Relaxed structures: ZnGa4As4S

In ZnGa4As4S, every Ga atom was replaced by Al, Sc or In. Each began in the structure of ZnGa4As4S, and the atoms and the lattice relaxed within its symmetry.

ZnGa4As4S (R3m), relaxed in PBEsol (VASP):
{"group": "R3m", "cell": {"a": 3.97, "c": 48.498}, "sites": [["As", "3a", 0, 0, 0.0494], ["As", "3a", 0, 0, 0.2524], ["As", "3a", 0, 0, 0.4504], ["As", "3a", 0, 0, 0.8514], ["Ga", "3a", 0, 0, 0.2016], ["Ga", "3a", 0, 0, 0.3996], ["Ga", "3a", 0, 0, 0.6024], ["Ga", "3a", 0, 0, 0.8006], ["S", "3a", 0, 0, 0.6502], ["Zn", "3a", 0, 0, 0.9998]]}

ZnAl4As4S (R3m), relaxed in PBEsol (VASP):
{"group": "R3m", "cell": {"a": 3.985, "c": 48.529}, "sites": [["Al", "3a", 0, 0, 0.2018], ["Al", "3a", 0, 0, 0.3993], ["Al", "3a", 0, 0, 0.6028], ["Al", "3a", 0, 0, 0.8006], ["As", "3a", 0, 0, 0.0492], ["As", "3a", 0, 0, 0.2527], ["As", "3a", 0, 0, 0.4502], ["As", "3a", 0, 0, 0.8515], ["S", "3a", 0, 0, 0.6499], ["Zn", "3a", 0, 0, 0.9998]]}

ZnSc4As4S (R3m), relaxed in PBEsol (VASP):
{"group": "R3m", "cell": {"a": 4.144, "c": 52.446}, "sites": [["As", "3a", 0, 0, 0.1492], ["As", "3a", 0, 0, 0.5519], ["As", "3a", 0, 0, 0.7466], ["As", "3a", 0, 0, 0.9544], ["S", "3a", 0, 0, 0.3474], ["Sc", "3a", 0, 0, 0.1994], ["Sc", "3a", 0, 0, 0.3942], ["Sc", "3a", 0, 0, 0.6021], ["Sc", "3a", 0, 0, 0.7968], ["Zn", "3a", 0, 0, 0.0001]]}

ZnIn4As4S (R3m), relaxed in PBEsol (VASP):
{"group": "R3m", "cell": {"a": 4.235, "c": 51.42}, "sites": [["As", "3a", 0, 0, 0.1487], ["As", "3a", 0, 0, 0.5511], ["As", "3a", 0, 0, 0.7463], ["As", "3a", 0, 0, 0.9534], ["In", "3a", 0, 0, 0.2001], ["In", "3a", 0, 0, 0.3955], ["In", "3a", 0, 0, 0.6025], ["In", "3a", 0, 0, 0.7977], ["S", "3a", 0, 0, 0.3467], ["Zn", "3a", 0, 0, 0.0001]]}

ZnIn4As4S (R3m), held on the lattice of ZnGa4As4S, relaxed in HSE06 (VASP):
{"group": "R3m", "cell": {"a": 3.986, "c": 48.724}, "sites": [["As", "3a", 0, 0, 0.1488], ["As", "3a", 0, 0, 0.5514], ["As", "3a", 0, 0, 0.7462], ["As", "3a", 0, 0, 0.9541], ["In", "3a", 0, 0, 0.2], ["In", "3a", 0, 0, 0.3949], ["In", "3a", 0, 0, 0.6026], ["In", "3a", 0, 0, 0.7973], ["S", "3a", 0, 0, 0.3457], ["Zn", "3a", 0, 0, 0.0013]]}

ZnIn4As4S (R3m), held on the lattice of ZnGa4As4S, relaxed in PBEsol (VASP):
{"group": "R3m", "cell": {"a": 3.97, "c": 48.498}, "sites": [["As", "3a", 0, 0, 0.0453], ["As", "3a", 0, 0, 0.2541], ["As", "3a", 0, 0, 0.4483], ["As", "3a", 0, 0, 0.8512], ["In", "3a", 0, 0, 0.2029], ["In", "3a", 0, 0, 0.3971], ["In", "3a", 0, 0, 0.6057], ["In", "3a", 0, 0, 0.8], ["S", "3a", 0, 0, 0.6551], ["Zn", "3a", 0, 0, 0.9981]]}

ZnIn4As4S (R3m), held on the lattice of ZnGa4As4S, relaxed in r2SCAN (VASP):
{"group": "R3m", "cell": {"a": 3.977, "c": 48.623}, "sites": [["As", "3a", 0, 0, 0.0456], ["As", "3a", 0, 0, 0.254], ["As", "3a", 0, 0, 0.4484], ["As", "3a", 0, 0, 0.8512], ["In", "3a", 0, 0, 0.2028], ["In", "3a", 0, 0, 0.3973], ["In", "3a", 0, 0, 0.6054], ["In", "3a", 0, 0, 0.8], ["S", "3a", 0, 0, 0.6546], ["Zn", "3a", 0, 0, 0.9986]]}
